Mg6As2BiSb (Ama2)

Mg6As2BiSb was modelled from Mg3AsSb (Pmm2; itself a randomly generated crystal) by replacing 50% of the Sb by Bi in an ordered pattern, then rearranging the As and Bi atoms into a pattern of space group Ama2.

How was it computed?
The geometry is from PBE (420 eV cutoff) under symmetry constraints. Single-point runs followed with r2SCAN. Values from the machine-learned potential SevenNet-l3i5 follow a separate relaxation.

Computing times, on virtual CPUs of a shared Intel Xeon (Granite Rapids) server
Method | k-points | One run
PBE | 5×5×4 | 3.5 min on 4 CPUs
r2SCAN | 5×5×4 | 5.3 min on 2 CPUs
SevenNet-l3i5 | n/a | under 1 s on 1 CPU
One run is the wall time to compute the 20-atom cell from scratch, at fixed geometry with those k-points, plus any analysis of its bands, orbitals and charges, which differs between methods.

Spin-orbit coupling is left out of the properties listed below, though the crystal holds Bi.

Where are the atoms?
{"space_group": "Ama2 (No. 40)", "abc_angstrom": [9.148, 9.077, 13.266], "angles": [90, 90, 90], "sites": [["Mg", "4b", 0.75, 0.0041, 0.1879], ["Mg", "4b", 0.25, 0.004, 0.6833], ["Mg", "4b", 0.25, 0.0257, 0.9261], ["Mg", "4b", 0.75, 0.0223, 0.4411], ["Mg", "8c", 0.0032, 0.2435, 0.6879], ["As", "4a", 0, 0, 0.5691], ["Bi", "4a", 0, 0, 0.0546], ["As", "4b", 0.75, 0.2479, 0.3009], ["Sb", "4b", 0.25, 0.2495, 0.3172]]}

What does the calculation predict?
Band gap (eV): PBE gives 0.26, r2SCAN gives 0.77
Formation energy (eV/atom): PBE gives −0.406, SevenNet-l3i5 gives −0.389
Volume per atom (Å³): PBE gives 27.54, SevenNet-l3i5 gives 27.47
Bulk modulus (GPa): SevenNet-l3i5 gives 37

The PBE gap is so narrow that the bands may be crossed or inverted.

What is known of its stability?
At 0 K, SevenNet-l3i5 finds no imaginary vibration in a supercell of 80 atoms. In PBE another ordering, of space group C2, lies 20 meV/atom lower.